Relaxed crystal structures

Fe5GaB2 (I4/mcm), relaxed in r2SCAN:
{"group": "I4/mcm", "cell": {"a": 5.616, "c": 10.424}, "sites": [["Fe", "4c", 0, 0, 0], ["Fe", "16l", 0.1657, 0.6657, 0.1345], ["Ga", "4a", 0, 0, 0.25], ["B", "8h", 0.3807, 0.8807, 0]]}
